Relaxed structures from a DFT study of B on Si's site at the Si core of the basal 30° Shockley partial in SiC (P63mc)

They can include metastable forms and reference structures, such as a clean host or a free molecule. Learned potentials proposed many of the starting structures, and made any amorphous part.

The defect in the perfect supercell (BC448Si447, net moment 1 μB), relaxed in r2SCAN:
896
Lattice="18.6574 -20.1532 -1.5388 18.6574 20.1532 1.5388 0 0 12.3107" pbc="T T T"
Si 17.773 -17.675 -0.027
C 17.774 -15.764 -0.012
Si 15.997 -15.125 -0.005
Si 21.316 -15.127 -0.005
C 15.994 -13.233 -0.002
C 21.32 -13.235 -0.004
Si 14.217 -12.599 -0.001
Si 19.545 -12.6 -0.002
Si 24.876 -12.596 -0.001
C 14.216 -10.703 -0.001
C 19.545 -10.704 -0.001
C 24.876 -10.701 -0.001
Si 10.661 -10.077 0
Si 15.992 -10.079 -0.001
Si 21.322 -10.079 -0.001
Si 26.653 -10.077 0
C 10.661 -8.188 0
C 15.992 -8.19 -0.001
C 21.322 -8.19 -0.001
C 26.654 -8.188 0
Si 7.107 -7.556 0.001
Si 12.438 -7.557 0
Si 17.769 -7.558 -0.001
Si 23.099 -7.558 -0.001
Si 28.431 -7.556 0
C 7.106 -5.661 0.001
C 12.437 -5.662 0
C 17.769 -5.663 0
C 23.1 -5.663 -0.001
C 28.431 -5.661 0
Si 5.329 -5.036 0.002
Si 10.66 -5.038 0.001
Si 15.992 -5.039 0
Si 21.323 -5.039 -0.001
Si 26.654 -5.038 0
Si 31.986 -5.035 0.001
C 21.323 -3.15 0
C 5.328 -3.148 0.003
C 10.66 -3.149 0.001
C 15.992 -3.15 0
C 26.655 -3.149 0
C 31.988 -3.147 0
Si 3.55 -2.515 0.004
Si 8.883 -2.518 0.001
Si 14.214 -2.519 0
Si 19.546 -2.519 0
Si 24.878 -2.519 0
Si 30.211 -2.517 0
C 3.551 -0.622 0.001
C 8.882 -0.623 0.001
C 14.214 -0.624 0
C 19.546 -0.624 0
C 24.878 -0.624 0
C 30.214 -0.623 -0.001
C 35.67 -0.564 -0.017
Si 5.327 0.001 -0.001
Si 10.66 0 0.001
Si 15.991 0 0
Si 21.323 0 0
Si 26.655 0 -0.001
Si 31.992 0.002 0
C 18.655 -18.266 1.534
Si 20.432 -17.639 1.536
C 15.105 -15.74 1.536
C 20.433 -15.745 1.538
Si 18.656 -15.127 1.531
C 13.327 -13.227 1.538
C 18.656 -13.235 1.535
C 23.987 -13.227 1.537
Si 16.881 -12.599 1.536
Si 22.209 -12.6 1.536
C 11.55 -10.701 1.539
C 16.88 -10.703 1.538
C 22.21 -10.704 1.537
Si 13.327 -10.078 1.538
Si 18.657 -10.079 1.537
Si 23.987 -10.078 1.538
C 7.995 -8.187 1.539
C 13.327 -8.189 1.538
C 18.657 -8.19 1.538
C 23.988 -8.189 1.538
C 29.319 -8.187 1.539
Si 9.772 -7.557 1.539
Si 15.103 -7.558 1.538
Si 20.434 -7.559 1.538
Si 25.765 -7.557 1.538
C 9.772 -5.662 1.539
C 15.103 -5.663 1.539
C 20.434 -5.663 1.538
C 25.765 -5.662 1.538
C 31.097 -5.66 1.539
Si 7.995 -5.038 1.54
Si 13.326 -5.039 1.539
Si 18.657 -5.039 1.538
Si 23.988 -5.039 1.538
Si 29.32 -5.037 1.538
C 18.657 -3.15 1.539
C 7.994 -3.149 1.54
C 13.326 -3.15 1.539
C 23.989 -3.15 1.538
C 29.321 -3.149 1.538
Si 6.217 -2.518 1.541
Si 11.549 -2.519 1.54
Si 16.88 -2.519 1.539
Si 22.212 -2.519 1.538
Si 27.544 -2.518 1.538
Si 32.883 -2.512 1.534
C 6.217 -0.623 1.539
C 11.548 -0.624 1.54
C 16.88 -0.624 1.539
C 22.212 -0.624 1.539
C 27.545 -0.623 1.538
C 32.901 -0.619 1.525
Si 2.674 0.009 1.532
Si 7.994 0 1.539
Si 13.325 0 1.539
Si 18.657 0 1.539
Si 23.989 0 1.538
Si 29.323 0.001 1.537
Si 34.692 0.01 1.513
C 2.662 1.888 1.535
C 7.994 1.889 1.539
C 13.325 1.889 1.539
C 18.657 1.889 1.539
C 23.988 1.889 1.538
C 29.32 1.889 1.537
C 34.647 1.89 1.535
Si 4.439 2.521 1.535
Si 9.771 2.52 1.539
Si 15.103 2.52 1.539
Si 20.434 2.52 1.539
Si 25.765 2.52 1.538
Si 31.097 2.52 1.537
C 4.44 4.413 1.537
C 9.772 4.415 1.539
C 15.103 4.415 1.539
C 20.434 4.415 1.539
C 25.765 4.415 1.538
C 31.096 4.415 1.537
Si 7.995 5.038 1.538
Si 13.326 5.039 1.539
Si 18.657 5.039 1.539
Si 23.988 5.039 1.539
Si 29.319 5.039 1.538
C 7.995 6.927 1.538
C 13.326 6.928 1.539
C 18.657 6.928 1.54
C 23.988 6.927 1.539
C 29.319 6.927 1.538
Si 11.55 7.559 1.539
Si 16.88 7.559 1.54
Si 22.211 7.559 1.539
Si 27.542 7.558 1.539
C 11.55 9.454 1.539
C 16.88 9.454 1.54
C 22.211 9.454 1.54
C 27.541 9.453 1.539
Si 13.327 10.079 1.539
Si 18.657 10.078 1.54
Si 23.987 10.078 1.539
C 13.328 11.968 1.539
C 18.657 11.967 1.541
C 23.987 11.967 1.539
Si 15.105 12.601 1.54
Si 20.434 12.597 1.541
C 15.106 14.497 1.54
C 20.435 14.491 1.542
Si 18.659 15.115 1.544
Si 16.916 17.676 1.535
C 18.663 16.999 1.551
C 0.953 -0.673 1.655
Si 17.767 -17.633 3.072
C 17.768 -15.74 3.074
Si 15.992 -15.115 3.074
Si 21.321 -15.117 3.075
C 15.992 -13.227 3.076
C 21.321 -13.229 3.075
Si 14.215 -12.596 3.076
Si 19.544 -12.6 3.074
Si 24.875 -12.596 3.077
C 14.215 -10.701 3.077
C 19.545 -10.704 3.076
C 24.876 -10.701 3.077
Si 10.661 -10.076 3.078
Si 15.992 -10.078 3.076
Si 21.322 -10.079 3.076
Si 26.653 -10.077 3.077
C 10.661 -8.188 3.078
C 15.992 -8.189 3.077
C 21.323 -8.19 3.077
C 26.654 -8.188 3.077
Si 7.107 -7.557 3.079
Si 12.438 -7.557 3.078
Si 17.769 -7.558 3.077
Si 23.099 -7.558 3.077
Si 28.431 -7.556 3.077
C 7.107 -5.662 3.079
C 12.437 -5.662 3.078
C 17.769 -5.663 3.077
C 23.1 -5.663 3.077
C 28.432 -5.661 3.077
Si 5.331 -5.039 3.08
Si 10.66 -5.038 3.078
Si 15.992 -5.039 3.078
Si 21.323 -5.039 3.077
Si 26.654 -5.038 3.077
Si 31.987 -5.034 3.076
C 5.331 -3.15 3.081
C 15.991 -3.15 3.078
C 21.323 -3.15 3.077
C 10.66 -3.149 3.079
C 26.655 -3.149 3.077
C 31.99 -3.145 3.074
Si 3.553 -2.522 3.081
Si 8.883 -2.518 3.079
Si 14.214 -2.519 3.078
Si 19.546 -2.519 3.078
Si 24.878 -2.519 3.077
Si 30.213 -2.517 3.075
C 3.556 -0.626 3.084
C 8.882 -0.623 3.079
C 14.214 -0.624 3.078
C 19.546 -0.624 3.078
C 24.878 -0.624 3.077
C 30.218 -0.622 3.072
C 35.539 -0.621 3.076
Si 5.333 0.002 3.078
Si 10.66 0 3.079
Si 15.991 0 3.078
Si 21.323 0 3.078
Si 26.656 0 3.076
Si 31.999 0.001 3.068
Si 37.302 0.009 3.086
C 5.328 1.889 3.076
C 10.66 1.889 3.078
C 15.991 1.889 3.078
C 21.323 1.889 3.078
C 26.654 1.889 3.077
C 31.987 1.889 3.074
Si 7.106 2.52 3.077
Si 12.437 2.52 3.078
Si 17.768 2.52 3.078
Si 23.1 2.52 3.077
Si 28.431 2.52 3.076
Si 33.763 2.519 3.074
C 7.106 4.415 3.077
C 12.437 4.415 3.078
C 17.768 4.415 3.078
C 23.099 4.415 3.078
C 28.43 4.415 3.076
Si 5.328 5.037 3.076
Si 10.66 5.039 3.078
Si 15.991 5.039 3.078
Si 21.322 5.039 3.078
Si 26.653 5.039 3.077
Si 31.985 5.038 3.075
C 10.661 6.928 3.078
C 15.992 6.928 3.078
C 21.322 6.928 3.078
C 26.653 6.927 3.077
Si 8.884 7.558 3.077
Si 14.215 7.559 3.078
Si 19.545 7.559 3.078
Si 24.876 7.559 3.078
Si 30.207 7.558 3.077
C 8.884 9.453 3.077
C 14.215 9.454 3.078
C 19.546 9.454 3.079
C 24.876 9.454 3.078
Si 10.662 10.078 3.078
Si 15.992 10.078 3.078
Si 21.322 10.077 3.079
Si 26.653 10.077 3.078
C 15.992 11.967 3.078
C 21.323 11.965 3.079
Si 12.439 12.599 3.078
Si 17.769 12.598 3.08
Si 23.1 12.595 3.079
C 17.77 14.492 3.081
C 23.101 14.489 3.08
Si 15.998 15.128 3.074
Si 21.325 15.11 3.081
C 16.005 17.024 3.068
C 21.328 16.995 3.082
Si 19.549 17.619 3.086
Si 18.652 -20.15 4.628
C 18.655 -18.263 4.614
Si 20.433 -17.634 4.615
C 15.103 -15.738 4.614
C 20.433 -15.74 4.614
Si 18.656 -15.115 4.613
C 13.326 -13.226 4.615
C 18.656 -13.228 4.614
C 23.987 -13.227 4.615
Si 16.88 -12.596 4.615
Si 22.21 -12.597 4.615
C 11.549 -10.7 4.616
C 16.88 -10.701 4.615
C 22.21 -10.702 4.615
Si 13.326 -10.077 4.616
Si 18.657 -10.079 4.615
Si 23.988 -10.078 4.616
C 7.996 -8.188 4.618
C 13.326 -8.188 4.616
C 18.657 -8.19 4.616
C 23.988 -8.189 4.616
C 29.32 -8.186 4.616
Si 9.772 -7.557 4.617
Si 15.103 -7.558 4.616
Si 20.434 -7.559 4.616
Si 25.765 -7.557 4.616
C 9.772 -5.662 4.617
C 15.103 -5.663 4.616
C 20.434 -5.663 4.616
C 25.766 -5.662 4.616
C 31.098 -5.659 4.616
Si 7.995 -5.038 4.618
Si 13.326 -5.038 4.617
Si 18.657 -5.039 4.616
Si 23.989 -5.039 4.616
Si 29.321 -5.037 4.616
C 18.657 -3.15 4.616
C 7.995 -3.149 4.618
C 13.325 -3.15 4.617
C 23.989 -3.15 4.616
C 29.322 -3.148 4.615
Si 6.217 -2.519 4.619
Si 11.548 -2.518 4.618
Si 16.88 -2.519 4.617
Si 22.212 -2.519 4.616
Si 27.545 -2.518 4.615
Si 32.875 -2.517 4.615
C 0.888 -0.626 4.63
C 6.216 -0.624 4.62
C 11.547 -0.623 4.618
C 16.88 -0.624 4.617
C 22.212 -0.624 4.616
C 27.546 -0.623 4.614
C 32.875 -0.622 4.614
Si 2.663 0 4.62
Si 7.994 0.001 4.618
Si 13.325 0 4.617
Si 18.657 0 4.617
Si 23.99 0 4.616
Si 29.324 0 4.613
Si 34.649 0.002 4.613
C 2.663 1.887 4.615
C 7.994 1.889 4.617
C 13.325 1.889 4.617
C 18.657 1.889 4.617
C 23.989 1.889 4.616
C 29.32 1.889 4.614
C 34.649 1.889 4.614
Si 4.44 2.519 4.616
Si 9.771 2.52 4.617
Si 15.102 2.52 4.617
Si 20.434 2.52 4.617
Si 25.766 2.52 4.616
Si 31.097 2.519 4.613
C 4.441 4.413 4.615
C 9.771 4.415 4.617
C 15.103 4.415 4.617
C 20.434 4.415 4.617
C 25.765 4.415 4.616
C 31.096 4.414 4.614
Si 7.994 5.038 4.616
Si 13.326 5.039 4.617
Si 18.657 5.039 4.617
Si 23.988 5.039 4.616
Si 29.319 5.038 4.615
C 7.995 6.927 4.616
C 13.326 6.928 4.617
C 18.657 6.928 4.617
C 23.988 6.927 4.617
C 29.319 6.927 4.616
Si 11.549 7.559 4.617
Si 16.88 7.559 4.617
Si 22.211 7.558 4.617
Si 27.542 7.558 4.616
C 11.55 9.454 4.617
C 16.88 9.454 4.617
C 22.211 9.453 4.618
C 27.541 9.453 4.617
Si 13.327 10.079 4.617
Si 18.657 10.077 4.618
Si 23.988 10.077 4.618
C 13.328 11.968 4.617
C 18.657 11.966 4.619
C 23.988 11.965 4.618
Si 15.105 12.601 4.616
Si 20.434 12.596 4.619
C 15.108 14.499 4.614
C 20.435 14.489 4.62
Si 18.657 15.111 4.622
C 18.656 16.996 4.626
Si 16.884 17.639 4.616
Si 17.766 -17.63 6.15
C 17.767 -15.738 6.152
Si 15.991 -15.114 6.153
Si 21.321 -15.116 6.153
C 15.991 -13.226 6.153
C 21.321 -13.228 6.154
Si 14.215 -12.595 6.154
Si 19.545 -12.598 6.154
Si 24.875 -12.596 6.155
C 14.215 -10.701 6.155
C 19.545 -10.703 6.154
C 24.876 -10.701 6.155
Si 10.661 -10.076 6.155
Si 15.992 -10.078 6.155
Si 21.322 -10.079 6.155
Si 26.653 -10.076 6.155
C 10.661 -8.188 6.156
C 15.992 -8.189 6.155
C 21.323 -8.19 6.155
C 26.654 -8.188 6.155
Si 7.107 -7.556 6.157
Si 12.438 -7.557 6.155
Si 17.769 -7.558 6.155
Si 23.1 -7.558 6.155
Si 28.431 -7.556 6.155
C 7.106 -5.661 6.157
C 12.437 -5.662 6.156
C 17.769 -5.663 6.155
C 23.1 -5.663 6.155
C 28.432 -5.661 6.155
Si 5.329 -5.038 6.158
Si 10.66 -5.038 6.156
Si 15.992 -5.039 6.155
Si 21.323 -5.039 6.155
Si 26.655 -5.038 6.155
Si 31.986 -5.036 6.156
C 15.991 -3.15 6.155
C 21.323 -3.15 6.155
C 5.328 -3.149 6.158
C 10.659 -3.149 6.157
C 26.656 -3.149 6.155
C 31.986 -3.147 6.155
Si 3.551 -2.518 6.16
Si 8.882 -2.518 6.158
Si 14.214 -2.519 6.156
Si 19.546 -2.519 6.155
Si 24.878 -2.519 6.155
Si 30.209 -2.517 6.154
C 3.55 -0.624 6.161
C 8.88 -0.623 6.158
C 14.214 -0.624 6.156
C 19.546 -0.624 6.155
C 24.879 -0.624 6.155
C 30.209 -0.623 6.154
C 35.536 -0.622 6.154
Si 5.327 0 6.159
Si 10.658 0 6.157
Si 15.991 0 6.156
Si 21.323 0 6.155
Si 26.657 0 6.154
Si 31.985 0.001 6.152
C 5.328 1.889 6.155
C 10.659 1.889 6.156
C 15.991 1.889 6.156
C 21.323 1.889 6.155
C 26.655 1.889 6.154
C 31.984 1.889 6.153
Si 7.105 2.52 6.156
Si 12.437 2.52 6.156
Si 17.768 2.52 6.155
Si 23.1 2.52 6.155
Si 28.431 2.519 6.154
Si 33.76 2.521 6.152
C 7.106 4.414 6.155
C 12.437 4.415 6.156
C 17.768 4.415 6.156
C 23.099 4.415 6.155
C 28.431 4.414 6.154
Si 5.329 5.038 6.154
Si 10.66 5.039 6.156
Si 15.991 5.039 6.156
Si 21.322 5.039 6.155
Si 26.654 5.038 6.155
Si 31.984 5.038 6.153
C 10.661 6.928 6.155
C 15.992 6.928 6.156
C 21.322 6.928 6.156
C 26.653 6.927 6.155
Si 8.884 7.558 6.155
Si 14.215 7.559 6.156
Si 19.545 7.559 6.156
Si 24.876 7.558 6.156
Si 30.207 7.558 6.155
C 8.884 9.453 6.155
C 14.215 9.454 6.156
C 19.545 9.454 6.157
C 24.876 9.453 6.156
Si 10.661 10.078 6.155
Si 15.992 10.079 6.156
Si 21.322 10.077 6.157
Si 26.653 10.077 6.156
C 15.992 11.968 6.156
C 21.323 11.965 6.158
Si 12.44 12.599 6.155
Si 17.769 12.597 6.159
Si 23.099 12.596 6.157
C 17.769 14.491 6.161
C 23.099 14.491 6.158
Si 15.994 15.118 6.156
Si 21.323 15.114 6.158
C 15.995 17.006 6.155
C 21.322 17.003 6.159
Si 19.546 17.632 6.161
Si 18.646 -20.144 7.71
C 18.654 -18.261 7.688
Si 20.432 -17.633 7.692
C 15.103 -15.738 7.691
C 20.433 -15.741 7.691
Si 18.657 -15.12 7.693
C 13.326 -13.226 7.693
C 18.656 -13.23 7.694
C 23.987 -13.227 7.694
Si 16.88 -12.597 7.693
Si 22.209 -12.599 7.694
C 11.549 -10.7 7.694
C 16.88 -10.702 7.693
C 22.21 -10.703 7.694
Si 13.327 -10.077 7.694
Si 18.657 -10.079 7.693
Si 23.987 -10.078 7.694
C 7.995 -8.187 7.696
C 13.326 -8.188 7.694
C 18.657 -8.19 7.694
C 23.988 -8.189 7.694
C 29.32 -8.187 7.694
Si 9.772 -7.556 7.695
Si 15.103 -7.558 7.694
Si 20.434 -7.558 7.694
Si 25.765 -7.557 7.694
C 9.771 -5.661 7.695
C 15.103 -5.663 7.694
C 20.434 -5.663 7.694
C 25.766 -5.662 7.694
C 31.098 -5.66 7.695
Si 7.994 -5.037 7.696
Si 13.326 -5.038 7.695
Si 18.657 -5.039 7.694
Si 23.989 -5.039 7.694
Si 29.321 -5.037 7.694
C 18.657 -3.15 7.694
C 7.992 -3.148 7.697
C 13.325 -3.15 7.695
C 23.989 -3.15 7.694
C 29.322 -3.148 7.694
Si 6.214 -2.517 7.698
Si 11.548 -2.518 7.695
Si 16.88 -2.519 7.694
Si 22.212 -2.519 7.694
Si 27.544 -2.518 7.694
Si 32.874 -2.517 7.694
C 0.886 -0.622 7.712
C 6.209 -0.623 7.701
C 11.548 -0.623 7.695
C 16.88 -0.624 7.694
C 22.212 -0.624 7.694
C 27.545 -0.623 7.694
C 32.873 -0.622 7.692
Si 2.661 0.002 7.702
Si 7.989 0 7.698
Si 13.325 0 7.695
Si 18.657 0 7.694
Si 23.99 0 7.694
Si 29.323 0.001 7.694
Si 34.647 0.003 7.69
C 2.663 1.889 7.693
C 7.993 1.889 7.695
C 13.325 1.889 7.694
C 18.657 1.889 7.694
C 23.989 1.889 7.694
C 29.32 1.889 7.693
C 34.648 1.891 7.691
Si 4.44 2.52 7.694
Si 9.77 2.52 7.695
Si 15.103 2.52 7.694
Si 20.434 2.52 7.694
Si 25.766 2.52 7.693
Si 31.096 2.52 7.692
C 4.441 4.414 7.693
C 9.771 4.415 7.694
C 15.103 4.415 7.695
C 20.434 4.415 7.694
C 25.765 4.415 7.694
C 31.096 4.415 7.692
Si 7.994 5.038 7.694
Si 13.326 5.039 7.695
Si 18.657 5.039 7.695
Si 23.988 5.039 7.694
Si 29.319 5.038 7.693
C 7.995 6.927 7.694
C 13.326 6.928 7.695
C 18.657 6.928 7.695
C 23.988 6.927 7.695
C 29.318 6.927 7.694
Si 11.549 7.559 7.694
Si 16.88 7.56 7.695
Si 22.211 7.559 7.695
Si 27.541 7.558 7.694
C 11.55 9.454 7.694
C 16.88 9.455 7.695
C 22.211 9.454 7.696
C 27.541 9.453 7.695
Si 13.327 10.079 7.695
Si 18.657 10.078 7.696
Si 23.988 10.077 7.695
C 13.327 11.967 7.695
C 18.657 11.967 7.697
C 23.987 11.966 7.696
Si 15.104 12.599 7.695
Si 20.434 12.598 7.697
C 15.105 14.494 7.696
C 20.434 14.492 7.698
Si 18.658 15.117 7.699
C 18.658 17.006 7.702
Si 16.881 17.636 7.695
Si 17.767 -17.648 9.23
C 17.77 -15.75 9.235
Si 15.992 -15.12 9.232
Si 21.317 -15.126 9.235
C 15.993 -13.23 9.231
C 21.32 -13.234 9.234
Si 14.216 -12.597 9.232
Si 19.545 -12.599 9.232
Si 24.876 -12.596 9.232
C 14.215 -10.702 9.232
C 19.545 -10.704 9.232
C 24.876 -10.701 9.232
Si 10.661 -10.076 9.233
Si 15.992 -10.078 9.232
Si 21.322 -10.079 9.232
Si 26.653 -10.076 9.233
C 10.661 -8.188 9.233
C 15.992 -8.189 9.233
C 21.323 -8.19 9.232
C 26.654 -8.188 9.233
Si 7.106 -7.555 9.234
Si 12.438 -7.557 9.233
Si 17.769 -7.558 9.232
Si 23.099 -7.558 9.232
Si 28.431 -7.556 9.233
C 7.104 -5.66 9.235
C 12.437 -5.662 9.233
C 17.769 -5.663 9.233
C 23.1 -5.663 9.232
C 28.431 -5.661 9.233
Si 5.327 -5.035 9.236
Si 10.66 -5.038 9.234
Si 15.992 -5.039 9.233
Si 21.323 -5.039 9.232
Si 26.654 -5.038 9.233
Si 31.987 -5.035 9.235
C 21.323 -3.15 9.232
C 5.323 -3.146 9.237
C 10.659 -3.149 9.234
C 15.992 -3.15 9.233
C 26.655 -3.149 9.233
C 31.989 -3.146 9.235
Si 3.544 -2.512 9.241
Si 8.882 -2.518 9.235
Si 14.214 -2.519 9.233
Si 19.546 -2.519 9.233
Si 24.878 -2.519 9.232
Si 30.211 -2.517 9.234
C 8.882 -0.623 9.234
C 14.214 -0.624 9.233
C 19.546 -0.624 9.233
C 24.878 -0.624 9.233
C 30.214 -0.623 9.235
C 35.534 -0.618 9.227
Si 5.315 0.001 9.242
Si 10.659 0 9.234
Si 15.991 0 9.233
Si 21.323 0 9.233
Si 26.655 0 9.233
Si 31.992 0.002 9.234
C 5.326 1.889 9.234
C 10.659 1.889 9.233
C 15.991 1.889 9.233
C 21.323 1.889 9.233
C 26.654 1.889 9.232
C 31.984 1.89 9.231
Si 7.104 2.519 9.234
Si 12.437 2.52 9.233
Si 17.768 2.52 9.233
Si 23.1 2.52 9.233
Si 28.431 2.52 9.232
Si 33.759 2.523 9.228
C 7.105 4.414 9.233
C 12.437 4.415 9.233
C 17.768 4.415 9.233
C 23.099 4.415 9.233
C 28.43 4.415 9.232
Si 5.328 5.037 9.233
Si 10.66 5.039 9.233
Si 15.991 5.039 9.233
Si 21.322 5.039 9.233
Si 26.653 5.039 9.232
Si 31.983 5.039 9.231
C 10.661 6.928 9.233
C 15.992 6.928 9.234
C 21.322 6.928 9.234
C 26.653 6.927 9.233
Si 8.884 7.558 9.233
Si 14.215 7.56 9.233
Si 19.545 7.559 9.234
Si 24.876 7.559 9.233
Si 30.207 7.558 9.232
C 8.884 9.453 9.233
C 14.215 9.455 9.233
C 19.546 9.454 9.235
C 24.876 9.454 9.234
Si 10.661 10.078 9.233
Si 15.992 10.079 9.234
Si 21.322 10.078 9.235
Si 26.653 10.077 9.234
C 15.993 11.969 9.235
C 21.322 11.967 9.236
Si 12.439 12.598 9.234
Si 17.77 12.601 9.237
Si 23.099 12.598 9.235
C 17.77 14.497 9.239
C 23.098 14.493 9.235
Si 15.993 15.118 9.235
Si 21.322 15.117 9.236
C 15.993 17.007 9.234
C 21.32 17.006 9.238
Si 19.544 17.637 9.243
C 3.527 -0.62 9.252
C 18.646 -18.396 10.752
Si 20.409 -17.674 10.762
C 20.421 -15.764 10.77
C 15.102 -15.74 10.769
Si 18.657 -15.122 10.77
C 13.327 -13.227 10.771
C 18.657 -13.232 10.77
C 23.987 -13.227 10.771
Si 16.881 -12.599 10.77
Si 22.209 -12.599 10.771
C 11.55 -10.7 10.772
C 16.88 -10.704 10.771
C 22.21 -10.704 10.771
Si 13.327 -10.078 10.771
Si 18.657 -10.079 10.771
Si 23.987 -10.078 10.771
C 7.995 -8.187 10.773
C 13.326 -8.189 10.772
C 18.657 -8.19 10.771
C 23.988 -8.189 10.771
C 29.319 -8.187 10.772
Si 9.772 -7.556 10.772
Si 15.103 -7.558 10.771
Si 20.434 -7.558 10.771
Si 25.765 -7.557 10.771
C 9.771 -5.661 10.773
C 15.103 -5.663 10.772
C 20.434 -5.663 10.771
C 25.765 -5.662 10.771
C 31.097 -5.66 10.773
Si 7.994 -5.037 10.773
Si 13.326 -5.039 10.772
Si 18.657 -5.039 10.771
Si 23.988 -5.039 10.771
Si 29.32 -5.037 10.772
C 18.657 -3.15 10.772
C 7.993 -3.149 10.773
C 13.326 -3.15 10.772
C 23.989 -3.15 10.771
C 29.321 -3.148 10.772
Si 6.216 -2.517 10.774
Si 11.549 -2.518 10.773
Si 16.88 -2.519 10.772
Si 22.212 -2.519 10.771
Si 27.544 -2.518 10.772
Si 32.881 -2.516 10.775
C 6.215 -0.623 10.773
C 11.548 -0.623 10.772
C 16.88 -0.624 10.772
C 22.212 -0.624 10.772
C 27.545 -0.623 10.771
C 32.888 -0.621 10.778
Si 2.622 0.01 10.797
Si 7.993 0 10.773
Si 13.325 0 10.772
Si 18.657 0 10.772
Si 23.989 0 10.771
Si 29.322 0.001 10.772
Si 34.667 0.009 10.77
C 2.663 1.89 10.768
C 7.994 1.889 10.772
C 13.325 1.889 10.772
C 18.657 1.889 10.772
C 23.988 1.889 10.771
C 29.319 1.889 10.771
C 34.646 1.893 10.766
Si 4.438 2.519 10.773
Si 9.771 2.52 10.772
Si 15.103 2.52 10.772
Si 20.434 2.52 10.772
Si 25.765 2.52 10.771
Si 31.096 2.521 10.77
C 4.439 4.413 10.772
C 9.771 4.415 10.772
C 15.103 4.415 10.772
C 20.434 4.415 10.772
C 25.765 4.415 10.771
C 31.095 4.415 10.77
Si 7.994 5.038 10.772
Si 13.326 5.039 10.772
Si 18.657 5.039 10.772
Si 23.988 5.039 10.772
Si 29.318 5.039 10.771
C 7.995 6.927 10.771
C 13.326 6.928 10.772
C 18.657 6.928 10.773
C 23.988 6.927 10.772
C 29.318 6.927 10.771
Si 11.549 7.559 10.772
Si 16.88 7.56 10.773
Si 22.211 7.559 10.772
Si 27.541 7.559 10.772
C 11.55 9.454 10.772
C 16.88 9.455 10.773
C 22.211 9.454 10.773
C 27.541 9.453 10.772
Si 13.327 10.079 10.772
Si 18.657 10.079 10.773
Si 23.987 10.078 10.773
C 13.328 11.968 10.773
C 18.658 11.968 10.774
C 23.987 11.968 10.774
Si 15.105 12.601 10.774
Si 20.433 12.6 10.775
C 15.107 14.497 10.776
C 20.433 14.496 10.776
Si 18.658 15.125 10.78
C 18.658 17.018 10.786
Si 16.88 17.641 10.772
C 0.807 -0.564 10.879
B 37.156 0.124 12.036
C 5.329 1.889 12.31
C 10.66 1.889 12.311
C 15.991 1.889 12.311
C 21.323 1.889 12.311
C 26.654 1.889 12.31
C 31.984 1.89 12.308
Si 7.105 2.52 12.311
Si 12.437 2.52 12.311
Si 17.768 2.52 12.311
Si 23.1 2.52 12.31
Si 28.431 2.52 12.31
Si 33.76 2.52 12.307
C 7.106 4.414 12.31
C 12.437 4.415 12.311
C 17.768 4.415 12.311
C 23.099 4.415 12.31
C 28.43 4.415 12.31
Si 5.329 5.037 12.31
Si 10.66 5.039 12.311
Si 15.991 5.039 12.311
Si 21.322 5.039 12.311
Si 26.653 5.039 12.31
Si 31.984 5.038 12.309
C 10.661 6.928 12.311
C 15.992 6.928 12.311
C 21.322 6.928 12.311
C 26.653 6.927 12.311
Si 8.884 7.558 12.31
Si 14.215 7.56 12.311
Si 19.545 7.559 12.311
Si 24.876 7.559 12.311
Si 30.207 7.558 12.31
C 8.884 9.453 12.31
C 14.215 9.455 12.311
C 19.546 9.454 12.312
C 24.876 9.454 12.311
Si 10.662 10.078 12.311
Si 15.992 10.079 12.312
Si 21.322 10.078 12.312
Si 26.653 10.077 12.311
C 15.993 11.968 12.312
C 21.322 11.967 12.312
Si 12.439 12.598 12.311
Si 17.769 12.6 12.313
Si 23.097 12.601 12.312
C 17.771 14.495 12.316
C 23.093 14.498 12.313
Si 15.997 15.126 12.316
Si 21.315 15.127 12.315
C 16.003 17.018 12.318
C 21.307 17.024 12.318
Si 19.523 17.675 12.341
